Relaxed structures: amorphous In71Si24Sn5 oxide

A learned potential made each cell by melting and quenching, and DFT then relaxed it at 0 K.

A cell of the glass, with its volume free (In26O61Si9Sn2), relaxed in r2SCAN+rVV10:
98
Lattice="10.9503 0 0 0 10.9503 0 0 0 10.9503" pbc="T T T"
In 2.638 5.742 0.043
O 6.729 2.873 0.251
O 9.458 3.994 0.375
In 8.631 7.379 0.42
Si 3.76 8.998 0.464
O 4.283 4.536 0.72
O 7.213 5.888 0.865
In 9.45 2.04 0.99
O 5.225 8.547 1.074
O 0.685 1.672 1.332
O 1.455 4.642 1.256
O 10.388 6.929 1.553
O 5.021 1.64 1.736
In 2.742 3.054 1.65
Si 6.509 2.356 1.78
O 3.022 9.693 1.781
O 7.694 1.205 1.859
O 7.839 8.686 1.881
In 10.473 4.885 1.998
In 5.687 5.303 2.164
Si 6.278 8.553 2.332
O 10.069 10.19 2.689
O 2.775 7.258 2.825
O 9.681 3.048 2.879
O 6.526 3.553 2.853
In 0.801 0.478 3.046
Si 2.797 8.836 3.149
O 2.647 1.608 3.247
In 10.392 8.157 3.202
O 6.166 9.978 3.187
In 4.513 0.431 3.331
O 6.065 7.208 3.271
In 8.147 10.7 3.309
O 3.578 4.537 3.373
O 1.368 9.373 3.721
O 9.113 6.387 3.902
O 0.625 4.746 3.953
O 3.895 9.509 4.14
Sn 2.306 5.91 4.256
Si 9.563 2.414 4.361
O 8.304 1.416 4.583
O 0.03 1.601 4.668
In 3.323 3.047 4.822
O 0.572 7.099 4.856
O 8.538 9.421 5.027
O 4.705 1.549 5.07
In 7.727 7.302 5.08
Sn 10.265 5.425 5.413
O 9.347 3.571 5.499
O 3.175 7.397 5.567
O 2.73 4.817 5.946
In 1.478 8.657 5.938
O 10.92 9.999 5.884
In 4.658 9.006 6.051
O 6.386 7.983 6.339
Si 9.342 10.063 6.308
O 2.216 2.067 6.467
O 6.571 3.568 6.494
O 9.168 6.614 6.596
In 0.589 0.89 6.725
O 2.905 10.157 6.698
O 9.417 0.69 6.867
In 4.067 1.077 7.009
In 8.122 2.389 7.019
O 5.734 10.642 6.956
O 0.212 4.705 7.13
O 5.26 5.763 7.391
In 3.27 6.496 7.486
O 4.218 3.217 7.604
Si 5.57 4.185 7.577
O 9.037 9.203 7.632
In 2.132 3.743 7.757
O 1.284 7.886 7.904
O 4.293 8.221 8.141
In 9.992 7.383 8.44
In 6.322 7.577 8.39
Si 6.2 0.012 8.504
O 8.92 3.745 8.477
O 1.212 0.127 8.608
O 7.516 0.97 8.561
Si 10.44 4.312 8.599
In 2.524 9.398 8.776
O 0.513 3.044 8.943
O 4.948 0.965 8.977
O 2.695 5.277 9.006
O 6.072 4.041 9.114
O 7.897 6.686 9.331
O 6.698 9.612 9.293
In 8.842 10.355 9.433
O 10.528 5.66 9.479
In 1.038 1.378 10.226
In 4.858 2.715 10.22
In 7.769 4.594 10.214
O 9.753 8.64 10.161
O 9.9 0.868 10.335
O 3.618 10.148 10.321
O 2.862 2.394 10.591
O 2.949 7.734 10.812

A cell of the glass, with its volume free (In28O64Si9Sn2), relaxed in r2SCAN+rVV10:
103
Lattice="10.9978 0 0 0 10.9978 0 0 0 10.9978" pbc="T T T"
O 1.809 1.861 0.049
O 1.124 10.335 0.061
O 7.177 0.86 0.373
O 10.267 1.379 0.373
Si 0.778 0.793 0.707
In 6.17 7.196 0.802
O 9.757 4.363 0.865
Si 5.566 3.853 1.227
O 5.061 5.436 1.226
In 3.132 6.287 1.241
O 6.963 9.289 1.209
O 9.566 9.71 1.204
O 7.208 3.973 1.269
In 0.514 8.658 1.26
O 2.067 4.415 1.549
O 4.284 8.146 1.454
Si 6.522 10.867 1.466
O 4.918 10.806 1.708
O 9.923 7.177 1.751
Si 8.67 3.924 1.966
In 9.373 0.565 2.242
O 1.581 7.18 2.236
O 0.605 0.557 2.333
Si 4.241 9.46 2.427
O 5.019 3.149 2.56
O 9.025 2.515 2.729
O 6.961 7.061 2.829
In 8.533 8.421 2.753
O 2.717 9.905 2.756
O 7.25 0.325 2.856
Si 1.756 3.834 3.049
O 2.274 2.347 3.181
In 10.795 6.222 3.326
O 0.201 4.158 3.393
O 8.721 4.852 3.37
O 5.228 9.325 3.742
Sn 2.176 0.509 3.821
O 9.533 9.995 3.776
O 2.58 4.779 4.084
In 4.589 4.106 4.349
In 5.895 0.259 4.429
Sn 7.317 5.956 4.497
O 4.679 6.271 4.54
O 9.054 7.147 4.591
In 9.729 3.25 4.67
O 3.939 0.835 4.809
O 6.565 4.161 5.015
O 0.654 6.966 5.003
O 9.294 1.231 5.198
In 2.644 6.611 5.206
Si 9.009 10.623 5.17
O 7.451 10.2 5.41
O 1.158 10.846 5.364
In 5.273 8.09 5.51
O 3.244 8.52 5.566
O 0.541 2.748 5.732
O 5.907 1.601 6.025
O 3.604 3.122 5.997
O 6.889 6.924 6.196
In 10.131 7.358 6.442
Si 4.283 1.681 6.474
O 8.762 3.872 6.481
O 9.702 10.122 6.554
In 10.953 1.034 6.695
In 1.729 3.989 6.838
In 2.264 9.708 6.855
In 6.781 3.28 7.035
O 10.818 5.253 7.038
O 3.393 0.52 7.215
O 2.726 5.758 7.224
O 5.582 9.268 7.167
O 0.653 8.266 7.527
In 7.643 9.69 7.503
Si 9.723 4.297 7.795
O 8.692 7.922 7.993
O 4.818 2.365 8.081
O 5.967 4.888 8.089
O 1.028 0.255 8.273
O 10.337 2.833 8.341
In 7.134 6.552 8.46
O 7.525 2.025 8.622
O 2.371 3.253 8.775
O 8.764 5.09 8.845
In 1.749 6.825 8.835
O 2.761 8.773 8.792
In 4.272 4.351 9.049
In 4.775 9.201 9.126
In 2.74 1.177 9.151
In 0.254 9.547 9.172
O 9.408 10.532 9.235
O 6.762 10.12 9.355
In 9.202 1.594 9.64
O 0.368 5.277 9.613
In 5.896 1.337 9.715
O 5.563 7.352 9.743
O 4.259 0.096 9.968
O 2.986 5.634 10.213
O 0.212 7.813 10.326
In 8.314 9.278 10.505
In 1.437 3.908 10.615
In 9.781 6.096 10.677
O 8.018 7.192 10.665
O 5.12 3.2 10.776

A cell of the glass, with its volume free (In26O61Si9Sn2), relaxed in r2SCAN+rVV10:
98
Lattice="10.8287 0 0 0 10.8287 0 0 0 10.8287" pbc="T T T"
O 3.343 5.89 0.027
O 1.185 2.289 0.106
O 3.953 3.273 0.122
In 9.231 4.375 0.206
O 6.41 2.539 0.283
Si 4.629 9.528 0.265
O 4.506 0.285 0.419
In 2.066 4.111 0.714
O 0.848 10.426 0.859
O 0.244 4.913 1.046
In 7.705 8.656 0.962
O 7.649 10.789 1.11
O 9.223 2.386 1.203
O 8.46 5.906 1.447
O 1.977 7.536 1.683
O 4.282 8.898 1.735
In 5.198 3.395 1.796
In 0.244 1.418 1.903
In 10.796 6.777 1.921
In 3.852 6.474 2.014
O 9.604 8.551 1.963
O 5.846 5.367 2.057
In 2.135 9.613 2.375
Si 7.253 6.071 2.547
O 3.044 4.495 2.566
O 6.856 7.67 2.556
O 2.061 0.888 2.839
In 7.655 0.998 2.953
O 9.636 0.175 3.05
O 6.19 2.47 3.253
Si 9.91 9.431 3.356
O 0.256 2.897 3.656
In 5.338 8.908 3.748
O 0.594 9.142 3.728
O 4.294 7.144 3.825
O 0.182 5.892 3.878
O 7.8 5.484 4.005
O 6.5 10.528 4.15
In 1.718 4.463 4.246
O 8.589 2.359 4.335
O 3.189 9.572 4.266
O 8.858 8.821 4.428
In 6.992 3.642 4.819
In 2.264 1.004 4.862
Si 10.097 2.49 4.903
O 5.117 4.416 5.17
In 9.577 5.837 5.351
O 6.506 7.97 5.435
O 4.241 1.068 5.611
O 10.675 1.164 5.627
O 2.244 2.969 5.598
In 4.741 6.377 5.612
Si 2.544 9.043 5.689
Si 7.998 8.539 5.783
O 2.679 5.595 5.906
O 9.971 3.766 5.99
O 1.427 7.885 5.957
In 6.084 0.286 6.137
In 4.199 2.967 6.311
O 3.887 8.345 6.331
O 6.698 2.289 6.415
O 1.905 10.382 6.377
O 8.941 7.41 6.548
O 8.018 9.914 6.694
Si 1.764 6.561 6.841
O 7.42 5.094 7.052
O 0.288 5.89 7.098
In 0.018 0.038 7.331
O 4.947 6.078 7.706
O 5.497 10.118 7.881
In 10.642 3.931 8.047
Si 6.598 6.007 8.145
In 7.085 3.245 8.219
In 4.648 8.299 8.225
O 0.522 1.886 8.326
O 4.862 3.132 8.31
O 2.483 6.834 8.29
O 6.795 7.595 8.271
O 0.1 9.127 8.371
In 9.848 7.272 8.559
In 7.386 9.776 8.766
O 6.678 1.144 9.071
O 3.015 1.298 9.086
O 1.957 3.872 9.072
O 9.623 5.339 9.195
In 4.101 4.821 9.263
O 9.157 0.188 9.41
Si 1.739 2.219 9.381
O 8.797 2.99 9.372
O 6.422 5.071 9.475
Sn 4.847 1.674 9.884
O 8.618 8.467 9.931
O 3.58 8.873 9.977
In 2.073 7.473 10.271
In 10.397 9.595 10.402
O 0.095 7.48 10.526
O 6.047 8.997 10.525
Sn 8.097 1.454 10.598

A cell of the glass, with its volume free (In26O61Si9Sn2), relaxed in r2SCAN+rVV10:
98
Lattice="10.8921 0 0 0 10.8921 0 0 0 10.8921" pbc="T T T"
Si 0.598 7.08 0.331
O 1.676 5.865 0.42
O 2.746 2.992 0.478
O 6.291 0.627 0.758
O 8.843 1.404 0.788
O 4.766 4.903 0.759
In 3.313 9.309 0.762
Si 10.097 2.402 1.131
In 0.372 10.516 1.075
O 10.124 6.812 1.179
O 1.226 8.389 1.19
O 2.396 0.089 1.343
O 7.017 3.075 1.514
O 7.496 5.597 1.541
In 8.198 7.714 1.471
Si 7.378 1.434 1.596
O 4.453 7.829 1.613
O 9.54 3.76 1.82
O 0.202 1.566 2.082
In 3.977 3.596 2.137
O 9.728 9.537 2.088
Si 8.019 4.201 2.203
O 6.791 8.925 2.352
O 4.293 1.688 2.806
Si 5.297 8.628 2.77
In 10.746 7.748 3.022
O 7.64 1.026 3.126
O 4.425 9.967 3.062
O 2.374 3.693 3.498
O 8.556 7.185 3.616
Si 3.814 0.468 3.69
O 4.981 4.863 3.708
O 7.886 4.189 3.819
In 9.078 10.593 3.815
O 0.712 6.192 3.901
In 1.035 2.19 4.041
O 2.214 0.279 4.103
O 5.336 7.792 4.223
In 6.694 5.919 4.251
O 10.114 1.25 4.714
O 10.561 9.036 4.687
O 10.638 3.894 4.859
O 2.833 8.292 4.874
In 3.388 4.627 5.024
O 4.556 0.627 5.2
In 8.868 2.859 5.224
Si 0.32 5.366 5.202
Si 4.22 7.818 5.481
In 8.885 7.917 5.597
In 1.484 9.676 5.626
O 8.054 9.871 5.629
O 1.948 2.33 5.995
O 7.401 1.444 6.131
O 1.691 5.252 6.113
O 4.26 6.323 6.135
O 7.248 6.639 6.102
In 6.128 10.494 6.167
O 10.203 6.214 6.272
O 4.662 3.465 6.51
O 4.808 8.863 6.626
Sn 3.632 1.68 6.802
O 7.936 3.974 6.807
O 10.849 10.489 7.039
O 2.642 10.804 7.189
In 8.86 0.334 7.382
O 9.932 2.161 7.446
Sn 6.54 2.712 7.499
O 1.668 8.298 7.464
In 0.911 1.417 7.631
In 8.424 5.842 7.647
O 5.308 1.02 7.743
In 4.657 5.255 7.919
In 1.144 6.287 7.902
O 8.824 7.905 7.902
In 3.541 9.241 8.3
O 6.892 9.763 8.346
O 2.549 2.257 8.639
O 0.14 4.615 8.667
In 0.274 9.285 8.764
O 7.718 1.722 8.893
O 2.844 5.43 8.892
O 5.686 3.722 8.977
Si 8.107 8.849 9.047
In 9.395 3.271 9.094
O 9.231 10.05 9.226
O 5.491 6.477 9.377
O 8.302 4.956 9.521
In 6.202 0.376 9.676
O 0.227 7.415 9.671
O 4.202 10.567 9.924
O 0.975 10.879 9.923
In 1.626 4.055 10.035
O 3.025 8.165 9.955
O 7.717 8.124 10.4
In 2.78 1.175 10.468
In 6.501 4.997 10.543
O 10.778 2.734 10.589
In 3.757 6.398 10.72

A cell of the glass, with its volume free (In28O64Si9Sn2), relaxed in r2SCAN+rVV10:
103
Lattice="10.978 0 0 0 10.978 0 0 0 10.978" pbc="T T T"
O 7.908 2.652 0.131
O 6.287 5.702 0.053
O 0.746 5.346 0.417
In 6.853 7.648 0.386
O 5.797 0.302 0.509
O 4.604 2.734 0.645
O 2.987 10.548 0.623
O 4.821 8.472 0.759
O 10.826 8.77 0.785
O 3.319 5.655 1.04
In 10.351 6.684 1.199
In 5.222 4.59 1.468
O 7.901 8.937 1.547
In 1.86 8.952 1.478
In 1.203 1.885 1.786
O 10.223 1.275 1.942
In 9.472 10.29 1.868
In 4.553 0.916 2.044
In 8.402 2.342 2.043
Si 4.709 8.307 2.385
O 7.131 4.079 2.544
O 8.778 6.273 2.628
O 5.919 7.274 2.737
O 3.206 7.797 2.734
O 0.749 6.975 2.792
O 1.156 3.777 2.874
In 2.417 5.625 2.919
O 7.813 0.649 3.008
O 2.793 1.455 2.999
O 4.871 9.777 3.12
O 9.518 3.811 3.271
O 4.233 4.51 3.283
Si 8.252 4.918 3.345
O 1.342 9.99 3.34
In 7.836 8.081 3.395
O 5.625 1.777 3.737
O 9.548 9.28 3.796
Si 0.016 3.548 3.992
In 0.469 8.393 4.331
Si 6.998 1.065 4.358
O 0.13 2.03 4.586
In 1.923 0.562 4.693
In 4.622 3.26 4.842
O 7.923 5.232 4.887
O 2.525 5.731 5.014
O 0.121 4.623 5.18
In 5.004 9.494 5.214
O 6.67 10.706 5.187
O 7.908 2.114 5.263
O 7.299 7.965 5.356
O 4.566 7.432 5.505
O 10.319 7.495 5.76
O 3.578 10.889 5.848
O 2.873 2.624 5.878
Si 3.086 6.943 5.923
O 2.072 8.193 6.138
In 9.852 1.416 6.208
In 6.398 6.318 6.16
In 9.56 5.688 6.264
In 8.92 8.872 6.348
O 0.65 10.963 6.303
O 5.381 4.523 6.383
In 1.789 4.396 6.525
O 5.629 1.834 6.574
O 8.764 10.793 6.805
O 9.559 3.347 7.05
In 7.204 3.282 7.147
O 5.868 9.268 7.179
Sn 3.837 1.287 7.326
In 6.82 0.156 7.433
O 2.99 6.16 7.409
O 7.896 5.372 7.522
O 0.026 5.478 7.798
Si 0.808 0.018 7.953
O 1.009 3.204 8.067
Si 10.55 3.968 8.24
O 5.602 6.781 8.169
O 8.755 8.151 8.244
O 2.249 0.636 8.414
O 10.572 0.997 8.362
In 2.006 7.966 8.384
Si 5.46 8.358 8.443
O 3.887 2.892 8.533
In 4.571 4.919 8.512
O 7.65 1.658 8.608
O 0.608 9.493 8.62
O 5.023 0.432 8.885
O 3.911 8.784 8.88
O 6.313 3.901 9.072
O 9.713 3.851 9.608
In 2.271 2.759 9.728
O 2.752 4.892 9.669
In 7.94 5.14 9.735
O 6.303 8.934 9.712
In 9.694 8.954 9.815
In 9.446 1.649 9.995
In 6.065 2.038 10.164
O 2.033 7.42 10.405
Sn 4.583 10.069 10.45
O 8.851 6.843 10.681
O 9.181 10.722 10.738
O 0.791 2.055 10.816
Si 2.184 5.847 10.862

A cell of the glass, with its volume free (In26O61Si9Sn2), relaxed in r2SCAN+rVV10:
98
Lattice="10.8637 0 0 0 10.8637 0 0 0 10.8637" pbc="T T T"
O 8.35 0.739 0.17
O 0.465 1.341 0.211
O 3.619 2.558 0.16
O 8.863 3.328 0.183
O 3.17 9.162 0.359
Si 4.871 1.61 0.526
O 1.091 6.636 0.518
In 1.455 10.391 0.535
O 6.732 5.072 0.636
O 7.027 9.24 0.636
O 10.206 9.44 0.643
O 6.378 2.359 0.759
O 4.224 5.691 1.009
In 10.675 3.009 1.261
O 9.156 5.825 1.342
In 2.858 7.385 1.376
In 10.342 7.496 1.642
Si 7.731 5.341 1.88
O 4.594 1.187 2.086
In 9.111 10.663 2.086
O 1.407 8.79 2.344
O 1.382 3.782 2.353
O 1.826 0.546 2.506
O 4.648 7.924 2.491
O 9.648 1.757 2.6
In 2.987 2.509 2.673
In 6.639 8.729 2.688
O 6.846 6.43 2.759
O 7.787 4.025 2.945
O 8.804 8.501 2.923
In 6.428 2.17 2.971
Sn 4.867 5.723 2.972
O 7.334 0.126 3.113
O 4.805 3.727 3.189
Si 1.361 10.079 3.322
O 2.884 6.34 3.352
O 10.745 6.604 3.55
O 10.689 10.239 3.809
In 1.307 5.077 4.007
In 10.382 1.407 4.47
In 3.91 8.236 4.497
O 5.68 9.259 4.53
O 2.416 9.904 4.591
Sn 9.526 7.717 4.682
O 2.53 3.085 4.753
O 5.198 6.334 4.847
O 5.973 1.738 4.909
O 10.451 3.465 4.87
In 8.539 4.295 4.933
In 6.943 10.696 5.28
O 8.604 6.201 5.607
In 4.364 2.749 5.736
O 8.993 0.615 5.784
O 8.188 8.816 5.787
O 1.049 1.012 5.883
Si 2.323 0.016 5.985
O 1.156 5.333 6.08
O 10.849 8.222 6.137
O 3.754 0.677 6.253
O 3.349 7.277 6.33
O 7.512 3.399 6.442
Si 4.576 6.171 6.351
In 1.02 3.32 6.498
O 4.165 4.648 6.679
In 9.701 9.738 7.01
O 2.025 9.752 7.075
In 1.321 6.967 7.293
In 7.729 7.156 7.344
O 6.887 0.129 7.395
O 5.804 6.472 7.35
In 8.371 1.726 7.474
O 4.876 2.574 7.873
O 10.153 2.934 7.928
In 6.333 4.236 7.968
In 5.016 0.547 8.098
O 2.038 2.524 8.09
O 8.731 8.518 8.502
O 9.724 0.227 8.573
O 7.928 5.455 8.56
Si 2.558 9.454 8.601
O 4.201 9.529 8.574
O 0.011 6.118 8.881
O 1.868 8.065 8.941
In 0.51 1.492 9.045
O 7.361 2.486 9.155
In 3.409 3.603 9.177
In 9.51 4.487 9.285
O 2.518 5.452 9.35
O 1.918 10.739 9.388
O 5.155 4.631 9.607
Si 1.09 5.665 10.045
In 8.597 9.766 10.071
O 5.588 7.212 10.179
O 5.174 0.465 10.287
O 0.441 4.201 10.461
In 5.13 9.158 10.552
Si 7.754 2.201 10.692
Si 5.444 5.739 10.737
